Relaxed crystal structures

Tb7FeI12 (R-3), relaxed in r2SCAN+rVV10:
{"group": "R-3", "cell": {"a": 15.364, "c": 10.687}, "sites": [["Tb", "3a", 0, 0, 0], ["Tb", "18f", 0.0435, 0.1569, 0.3631], ["Fe", "3b", 0, 0, 0.5], ["I", "18f", 0.0168, 0.5872, 0.1616], ["I", "18f", 0.0509, 0.1815, 0.8381]]}

CaTb6PtI12 (R-3), relaxed in r2SCAN+rVV10:
{"group": "R-3", "cell": {"a": 15.47, "c": 10.76}, "sites": [["Ca", "3a", 0, 0, 0], ["Tb", "18f", 0.0449, 0.1617, 0.3551], ["Pt", "3b", 0, 0, 0.5], ["I", "18f", 0.0171, 0.5863, 0.1617], ["I", "18f", 0.0515, 0.1836, 0.8334]]}

KBe6I13 (R-3), relaxed in r2SCAN+rVV10:
{"group": "R-3", "cell": {"a": 17.553, "c": 7.838}, "sites": [["K", "3a", 0, 0, 0], ["I", "3b", 0, 0, 0.5], ["Be", "18f", 0.2521, 0.1098, 0.0775], ["I", "18f", 0.1559, 0.9563, 0.1646], ["I", "18f", 0.2694, 0.1977, 0.3264]]}

HgBe3I6 (R-3), relaxed in r2SCAN+rVV10:
{"group": "R-3", "cell": {"a": 17.384, "c": 7.917}, "sites": [["Hg", "3a", 0, 0, 0], ["Hg", "3b", 0, 0, 0.5], ["Be", "18f", 0.251, 0.1082, 0.0751], ["I", "18f", 0.1605, 0.9541, 0.1677], ["I", "18f", 0.2664, 0.1978, 0.3197]]}

CaPtSc6I12 (R-3), relaxed in r2SCAN+rVV10:
{"group": "R-3", "cell": {"a": 14.909, "c": 10.428}, "sites": [["Ca", "3a", 0, 0, 0], ["Sc", "18f", 0.0448, 0.1592, 0.3598], ["Pt", "3b", 0, 0, 0.5], ["I", "18f", 0.0198, 0.5843, 0.1612], ["I", "18f", 0.053, 0.1844, 0.8219]]}

NaAuSc6I12 (R-3), relaxed in r2SCAN+rVV10:
{"group": "R-3", "cell": {"a": 14.88, "c": 10.404}, "sites": [["Na", "3a", 0, 0, 0], ["Sc", "18f", 0.0467, 0.1629, 0.3519], ["Au", "3b", 0, 0, 0.5], ["I", "18f", 0.02, 0.5835, 0.1623], ["I", "18f", 0.0532, 0.184, 0.8192]]}

NaPtSc6I12 (R-3), relaxed in r2SCAN+rVV10:
{"group": "R-3", "cell": {"a": 14.913, "c": 10.338}, "sites": [["Na", "3a", 0, 0, 0], ["Sc", "18f", 0.0464, 0.1624, 0.3584], ["Pt", "3b", 0, 0, 0.5], ["I", "18f", 0.0182, 0.5829, 0.1634], ["I", "18f", 0.0527, 0.1825, 0.8162]]}

NaAgSc6I12 (R-3), relaxed in r2SCAN+rVV10:
{"group": "R-3", "cell": {"a": 14.881, "c": 10.401}, "sites": [["Na", "3a", 0, 0, 0], ["Sc", "18f", 0.0471, 0.1642, 0.3505], ["Ag", "3b", 0, 0, 0.5], ["I", "18f", 0.0201, 0.5835, 0.1624], ["I", "18f", 0.0532, 0.184, 0.8192]]}

NaSc6OsI12 (R-3), relaxed in r2SCAN:
{"group": "R-3", "cell": {"a": 15.05, "c": 10.623}, "sites": [["Na", "3a", 0, 0, 0], ["Sc", "18f", 0.0444, 0.1566, 0.3607], ["Os", "3b", 0, 0, 0.5], ["I", "18f", 0.0242, 0.5847, 0.1623], ["I", "18f", 0.0525, 0.1805, 0.8133]]}

NaSc6RuI12 (R-3), relaxed in r2SCAN+rVV10:
{"group": "R-3", "cell": {"a": 14.858, "c": 10.399}, "sites": [["Na", "3a", 0, 0, 0], ["Sc", "18f", 0.0448, 0.1576, 0.3582], ["Ru", "3b", 0, 0, 0.5], ["I", "18f", 0.0215, 0.5843, 0.1634], ["I", "18f", 0.0529, 0.1832, 0.8177]]}

NaSc6RhI12 (R-3), relaxed in r2SCAN+rVV10:
{"group": "R-3", "cell": {"a": 14.866, "c": 10.368}, "sites": [["Na", "3a", 0, 0, 0], ["Sc", "18f", 0.0454, 0.1596, 0.3584], ["Rh", "3b", 0, 0, 0.5], ["I", "18f", 0.02, 0.5837, 0.1633], ["I", "18f", 0.0528, 0.1831, 0.8171]]}

NaSc6RuI12 (R3), relaxed in r2SCAN+rVV10:
{"group": "R3", "cell": {"a": 11.025, "c": 20.327}, "sites": [["Ru", "3a", 0, 0, 0.0019], ["Na", "3a", 0, 0, 0.254], ["Sc", "9b", 0.2128, 0.1634, 0.0719], ["Sc", "9b", 0.7942, 0.8335, 0.9295], ["I", "9b", 0.4231, 0.142, -0.002], ["I", "9b", 0.5811, 0.8606, 0.0048], ["I", "9b", 0.047, 0.2454, 0.1662], ["I", "9b", 0.9622, 0.7669, 0.8338]]}

NaSc6RuI12 (P1), relaxed in r2SCAN+rVV10:
{"group": "P1", "cell": {"a": 9.293, "b": 9.299, "c": 9.335, "alpha": 106.78, "beta": 107.39, "gamma": 107.58}, "sites": [["Na", "1a", 0.6923, 0.2283, 0.0786], ["Ru", "1a", 0.499, 0.4999, 0.4993], ["Sc", "1a", 0.4007, 0.4722, 0.2022], ["Sc", "1a", 0.1992, 0.4002, 0.4694], ["Sc", "1a", 0.455, 0.1973, 0.3956], ["Sc", "1a", 0.5986, 0.5315, 0.7969], ["Sc", "1a", 0.8053, 0.6074, 0.5444], ["Sc", "1a", 0.5331, 0.7994, 0.5982], ["I", "1a", 0.1852, 0.7234, 0.5785], ["I", "1a", 0.5705, 0.1814, 0.7183], ["I", "1a", 0.7286, 0.5887, 0.1938], ["I", "1a", 0.8138, 0.2764, 0.4374], ["I", "1a", 0.4204, 0.8151, 0.2756], ["I", "1a", 0.2763, 0.4214, 0.8147], ["I", "1a", 0.8756, 0.9521, 0.6492], ["I", "1a", 0.6435, 0.87, 0.9485], ["I", "1a", 0.9486, 0.6445, 0.8793], ["I", "1a", 0.1177, 0.051, 0.3545], ["I", "1a", 0.3374, 0.1218, 0.0472], ["I", "1a", 0.0518, 0.3589, 0.1263]]}
